Relaxed structures: Ia-3 Gd2O3(110) on I4mm BaSrTi2O6(100) [perovskite (110)]

1 cell of Gd2O3(110) on 2 of BaSrTi2O6(100), with [1-1-1] along [011]; the film is strained by +4.6% and +4.1% in the plane and −2.7% along its normal. The learned potential PET-MAD placed the film on the substrate, for up to three pairs of terminations. DFT then relaxed up to 6 Å on each side of the interface, with the rest of the substrate held and the rest of the film rigid, and the same atoms of each slab alone.

The strained slab of Ia-3 Gd2O3(110) alone (40 Gd and 60 O atoms), relaxed in r2SCAN+rVV10:
100
Lattice="5.5771 7.928 0 -5.5771 7.928 0 0 0 30.24" pbc="T T F"
O 0.941 3.754 6.686
O -3.933 7.874 6.826
Gd 2.482 9.262 6.817
O 3.783 7.415 6.887
Gd 2.212 5.65 6.99
Gd -3.457 5.697 6.99
O 1.538 11.385 7.005
O 0.995 7.769 7.066
Gd -3.142 10.033 7.132
O -1.869 11.991 7.156
O -1.713 5.602 8.257
Gd 5.381 7.931 8.318
O 3.853 9.81 8.427
Gd -0.228 11.544 8.53
Gd -0.253 3.733 8.581
O -1.336 9.487 8.55
O 0.874 13.731 8.729
Gd -0.292 7.422 8.849
O 1.21 1.943 8.94
O 1.214 5.517 8.943
Gd -3.003 5.376 10.309
O 4.238 7.597 10.296
O -1.79 11.875 10.329
O 1.229 8.021 10.512
Gd 2.903 9.648 10.502
Gd -2.602 9.678 10.494
O 1.251 11.305 10.456
O -1.39 3.797 10.642
Gd 2.611 5.962 10.697
O -1.815 7.404 10.657
O -4.327 9.54 12.002
Gd -0.235 11.919 12.085
O 1.309 13.791 12.089
O 0.912 5.527 12.21
Gd -0.204 7.67 12.307
Gd 5.375 7.669 12.308
O -1.321 9.814 12.405
Gd -0.17 3.418 12.529
O 3.861 9.477 12.527
O 3.919 5.801 12.613
Gd -2.997 9.373 13.931
O 1.36 7.918 13.985
O 0.934 11.551 13.983
O -1.65 7.335 14.107
O -1.649 4.027 14.194
Gd -3.323 5.681 14.15
Gd 2.197 5.68 14.152
O 1.372 3.442 14.323
O -4.624 7.744 14.314
Gd 2.571 9.925 14.369
O -1.65 13.493 15.688
Gd -0.18 7.952 15.771
O -1.714 9.834 15.775
O 4.252 9.494 15.891
Gd -0.205 3.704 15.993
Gd -0.202 11.632 15.994
O 0.913 5.845 16.095
O 1.306 13.432 16.212
Gd -0.226 15.312 16.213
O 1.24 9.774 16.3
Gd 2.6 5.41 17.616
O -1.782 3.97 17.665
O -1.359 7.598 17.672
O 1.24 3.385 17.792
Gd -2.657 9.656 17.837
Gd 2.974 9.657 17.834
O -4.332 8.004 17.879
O 3.811 7.421 18.002
O -1.344 11.713 18.003
Gd -2.986 5.967 18.057
O 1.263 9.561 19.319
Gd -0.234 4.012 19.4
O 1.293 5.884 19.378
Gd -0.199 7.663 19.589
Gd 5.381 7.668 19.613
O 0.913 13.446 19.556
O -1.285 1.891 19.69
Gd -0.135 11.309 19.801
O -1.662 5.837 19.935
O -1.668 9.476 19.858
O 1.038 3.652 21.219
O -4.18 7.944 21.306
Gd 2.662 9.366 21.254
Gd 2.277 5.717 21.45
O 3.917 7.383 21.35
O 0.982 7.714 21.547
O -1.63 11.93 21.528
Gd -3.414 5.703 21.571
O 1.363 11.372 21.651
Gd -2.885 9.878 21.819
Gd -0.087 0.145 22.932
O -1.601 5.643 22.867
O 4.04 9.883 22.857
Gd -0.081 3.657 23.066
O -1.051 9.473 23.125
Gd -0.189 11.653 23.067
Gd -0.25 7.235 23.222
O 0.482 13.764 23.177
O 1.186 1.892 23.445
O 1.198 5.585 23.368

The interface (14 Ba, 40 Gd, 144 O, 14 Sr and 28 Ti atoms), relaxed in r2SCAN+rVV10:
240
Lattice="5.5771 7.928 0 -5.5771 7.928 0 0 0 50.4" pbc="T T F"
O 1.207 2.054 6.532
O -1.24 5.779 6.531
O 1.207 9.982 6.532
O -1.24 13.707 6.531
Ba -0.003 7.88 7.454
Ba -0.003 15.808 7.454
O -2.807 7.865 7.576
O 2.77 7.865 7.576
Sr -0.029 3.917 7.703
Ti -2.537 5.895 7.7
Ti 3.04 5.895 7.7
Ti -3.065 9.891 7.692
Ti 2.512 9.891 7.692
O -2.773 11.822 7.691
Sr -0.03 11.845 7.703
O 2.804 11.822 7.691
O -1.236 1.905 8.906
O 1.213 5.858 8.886
O -1.236 9.833 8.906
O 1.213 13.786 8.886
O -1.515 5.955 9.187
O 4.062 5.955 9.187
O -4.08 9.794 9.181
O 1.497 9.794 9.181
Ti -0.062 1.982 10.416
O -0.011 3.871 10.413
Ti 0.052 5.98 10.414
O 0.016 7.843 10.424
Sr -2.781 7.917 10.449
Sr 2.796 7.917 10.449
Ti -0.062 9.91 10.416
O -0.011 11.799 10.413
Ti 0.052 13.908 10.414
O 0.016 15.771 10.424
Ba -2.803 11.859 10.457
Ba 2.774 11.859 10.457
O -1.391 5.872 11.826
O 1.391 5.872 11.826
O -4.179 9.836 11.819
O -1.398 9.836 11.819
O 1.398 9.836 11.819
O 4.179 9.836 11.819
O -1.391 13.8 11.826
O 1.391 13.8 11.826
Sr 0 3.954 13.217
Ti -2.788 5.948 13.217
Ti 2.788 5.948 13.217
O -2.788 7.844 13.217
O 2.788 7.844 13.217
Ba 0 7.895 13.217
Ti -2.788 9.912 13.217
Ti 2.788 9.912 13.217
O -2.788 11.808 13.217
O 2.788 11.808 13.217
Sr 0 11.882 13.217
Ba 0 15.823 13.217
O -1.391 5.872 14.608
O 1.391 5.872 14.608
O -4.179 9.836 14.615
O -1.398 9.836 14.615
O 1.398 9.836 14.615
O 4.179 9.836 14.615
O -1.391 13.8 14.608
O 1.391 13.8 14.608
Ti 0 1.984 16.006
O 0 3.88 16.006
Ti 0 5.948 16.006
O 0 7.844 16.006
Sr -2.788 7.918 16.006
Sr 2.788 7.918 16.006
Ti 0 9.912 16.006
O 0 11.808 16.006
Ba -2.788 11.859 16.006
Ba 2.788 11.859 16.006
Ti 0 13.876 16.006
O 0 15.772 16.006
O -1.391 5.872 17.404
O 1.391 5.872 17.404
O -4.179 9.836 17.396
O -1.398 9.836 17.396
O 1.398 9.836 17.396
O 4.179 9.836 17.396
O -1.391 13.8 17.404
O 1.391 13.8 17.404
Sr 0 3.954 18.794
Ti -2.788 5.948 18.794
Ti 2.788 5.948 18.794
O -2.788 7.844 18.794
O 2.788 7.844 18.794
Ba 0 7.895 18.794
Ti -2.788 9.912 18.794
Ti 2.788 9.912 18.794
O -2.788 11.808 18.794
O 2.788 11.808 18.794
Sr 0 11.882 18.794
Ba 0 15.823 18.794
O -1.355 1.929 20.141
O 1.357 5.855 20.134
O -1.381 9.844 20.103
O 1.372 13.799 20.121
O -1.425 5.89 20.271
O 4.14 5.91 20.256
O -4.148 9.818 20.273
O 1.46 9.805 20.278
Sr -2.803 7.902 21.49
Sr 2.77 7.906 21.502
O 0 11.798 21.491
Ba -2.761 11.865 21.509
Ba 2.795 11.861 21.521
Ti 0.044 1.984 21.588
O 0.005 3.846 21.637
Ti -0.04 6.029 21.619
O 0.015 7.841 21.563
Ti -0.053 13.908 21.627
O -0.001 15.759 21.578
Ti 0.065 9.959 21.659
O -1.537 9.761 22.702
O -4.054 5.908 22.76
O 1.544 5.945 22.78
O 4.033 9.745 22.791
O 1.152 1.898 23.213
O -1.145 5.86 23.23
O 1.176 9.904 23.229
O -1.191 13.831 23.194
Ti -2.932 5.952 24.14
Ti -2.626 9.89 24.107
Ti 2.644 5.955 24.174
O -2.825 7.831 24.18
Ti 2.938 9.938 24.174
O -2.767 11.775 24.186
O -2.694 3.917 24.266
Sr 0.091 3.876 24.407
O 2.712 7.886 24.418
Ba -0.049 15.744 24.817
Ba -0.086 7.725 25.241
Sr 0.074 11.728 25.286
O 1.531 5.646 25.539
O -3.999 5.826 25.622
O -1.581 9.763 25.555
O 4.112 9.928 25.59
O 4.292 7.269 27.221
O -1.315 11.823 27.216
O -1.87 7.487 27.41
Gd 2.885 9.114 27.356
O 1.661 11.179 27.4
Gd -2.828 5.438 27.559
Gd 2.73 5.478 27.579
Gd -2.553 9.833 27.648
O 1.476 3.58 27.727
O 1.332 7.565 27.676
O -1.14 5.147 29.043
Gd 0.051 11.692 29
O 4.041 9.463 29.132
Gd -0.374 7.42 29.151
O 1.407 13.663 29.213
Gd -0.273 15.357 29.245
O -4.171 9.057 29.302
Gd 0.122 3.151 29.429
O -1.149 9.701 29.362
O -1.548 13.357 29.491
O 1.391 7.543 30.765
Gd -2.66 5.123 30.921
O 1.372 11.219 30.873
O 1.76 3.611 30.997
Gd -2.754 9.386 31.082
Gd 2.84 9.399 31.12
O -1.627 7.264 31.173
Gd 2.815 5.748 31.334
O 4.334 7.624 31.336
O -1.281 3.35 31.405
Gd 0.062 7.706 32.706
O -4.32 9.146 32.754
O 1.68 13.446 32.762
Gd 0.436 3.458 32.923
O -1.298 9.731 32.881
Gd 0.382 11.388 32.926
O -1.293 13.039 32.969
O 1.273 5.695 33.091
O 1.695 9.33 33.092
Gd 0.053 15.077 33.146
O -1.288 3.576 34.463
Gd -2.773 9.124 34.546
O -1.229 7.252 34.55
O 3.951 7.589 34.671
Gd -2.74 5.447 34.768
Gd 2.835 5.446 34.768
O 1.718 3.302 34.865
Gd 2.869 9.697 34.99
O 1.323 11.566 34.988
O -4.196 7.314 35.074
Gd 0.042 3.742 36.392
O -1.604 9.492 36.444
O -1.178 13.125 36.446
O 1.389 5.781 36.567
Gd -0.284 7.435 36.611
Gd -0.341 15.363 36.613
O 1.39 9.088 36.654
O -1.167 1.745 36.784
O -1.585 5.372 36.775
Gd 0.033 11.118 36.83
O -4.188 7.55 38.149
O 1.325 3.282 38.235
Gd 2.859 5.164 38.232
O 1.714 11.55 38.352
Gd -2.74 9.412 38.454
Gd 2.834 9.411 38.454
O 3.952 7.271 38.556
Gd -2.764 5.731 38.674
O -1.232 7.612 38.673
O -1.298 11.27 38.76
Gd 0.077 15.633 40.022
O 1.642 5.549 40.069
O 1.242 9.124 40.063
Gd 0.362 3.464 40.215
O 4.273 9.779 40.2
Gd 0.442 11.426 40.227
O -1.28 5.114 40.268
Gd 0.041 7.113 40.408
O -3.88 9.346 40.428
O 1.266 13.62 40.38
O 4.244 7.262 41.735
O -1.327 11.63 41.745
Gd 2.744 9.162 41.856
O -1.69 7.54 41.959
Gd 2.79 5.484 42.117
O 1.698 11.226 42.138
Gd -2.778 5.358 42.174
O 1.322 3.642 42.268
O 1.31 7.335 42.445
Gd -2.75 9.68 42.384
Gd -0.127 11.791 43.535
O 1.154 13.728 43.51
O 4.019 9.494 43.601
O -1.008 5.19 43.678
Gd -0.449 7.445 43.666
Gd -0.322 15.313 43.661
Gd -0.087 3.06 43.814
O -4.364 9.162 43.764
O -0.901 9.617 43.84
O -1.59 13.436 43.966

The strained slab of Ia-3 Gd2O3(110) alone (40 Gd and 60 O atoms), relaxed in r2SCAN+rVV10:
100
Lattice="5.5771 7.928 0 -5.5771 7.928 0 0 0 30.24" pbc="T T F"
O -1.336 11.559 6.679
O 4.286 7.335 6.751
Gd 2.82 9.006 6.897
O -2.027 7.588 6.967
O 1.998 11.222 7.046
Gd 2.963 5.411 7.061
Gd -2.707 5.467 7.07
Gd -2.627 9.805 7.207
O 1.487 3.704 7.275
O 1.475 7.402 7.315
Gd 0.154 11.626 8.36
O -1.165 5.21 8.528
Gd -0.363 7.452 8.621
O 4.031 9.452 8.616
O 1.435 13.676 8.642
Gd -0.243 15.39 8.719
O -4.186 9.136 8.82
Gd 0.122 3.192 8.928
O -1.14 9.689 8.863
O -1.489 13.32 8.928
O 1.384 7.576 10.271
O 1.36 11.23 10.348
Gd -2.687 5.142 10.398
O 1.761 3.64 10.494
Gd -2.73 9.414 10.586
Gd 2.84 9.415 10.602
O -1.626 7.28 10.651
Gd 2.816 5.758 10.793
O 4.34 7.617 10.8
O -1.284 3.387 10.877
O -3.898 5.54 12.24
Gd 0.061 7.728 12.184
O -4.321 9.168 12.232
Gd 0.435 3.48 12.401
O -1.298 9.752 12.359
Gd 0.381 11.409 12.404
O -1.294 13.061 12.447
O 1.272 5.716 12.569
O 1.694 9.352 12.57
Gd 0.052 15.098 12.624
O -1.288 3.598 13.941
O -1.229 7.274 14.028
Gd -2.773 9.146 14.024
O 3.951 7.61 14.149
Gd -2.741 5.469 14.246
Gd 2.834 5.468 14.246
O 1.718 3.323 14.344
Gd 2.868 9.719 14.468
O 1.322 11.588 14.466
O -4.197 7.336 14.552
Gd 0.041 3.764 15.87
O -1.605 9.514 15.922
O -1.179 13.147 15.924
O 1.388 5.803 16.045
Gd -0.285 7.457 16.089
Gd 5.235 7.457 16.091
O 1.389 9.11 16.132
O -1.167 1.767 16.262
O -1.586 5.394 16.253
Gd 0.032 11.14 16.308
O -4.188 7.572 17.627
O 1.324 3.304 17.713
Gd 2.858 5.185 17.71
O 1.713 11.572 17.83
Gd -2.74 9.434 17.932
Gd 2.833 9.433 17.932
O 3.951 7.293 18.034
Gd -2.764 5.753 18.152
O -1.233 7.634 18.151
O -1.298 11.292 18.238
O 1.641 5.57 19.547
O 1.242 9.146 19.541
Gd 0.076 15.654 19.5
O -1.305 1.873 19.678
Gd 0.362 3.486 19.693
O -1.281 5.136 19.746
Gd 0.441 11.448 19.705
Gd 0.041 7.134 19.886
O -3.88 9.368 19.907
O 1.266 13.642 19.858
O 4.243 7.284 21.213
O -1.328 11.652 21.223
Gd 2.743 9.183 21.334
O -1.69 7.562 21.437
Gd 2.789 5.505 21.595
O 1.698 11.248 21.616
O 1.321 3.664 21.746
Gd -2.779 5.379 21.652
O 1.309 7.356 21.923
Gd -2.751 9.702 21.862
Gd -0.127 11.812 23.013
O 1.153 13.75 22.988
Gd -0.449 7.466 23.144
O 4.018 9.516 23.079
Gd -0.323 15.335 23.139
O -1.009 5.212 23.156
O -4.364 9.184 23.242
Gd -0.088 3.082 23.292
O -0.902 9.639 23.318
O -1.591 13.457 23.444
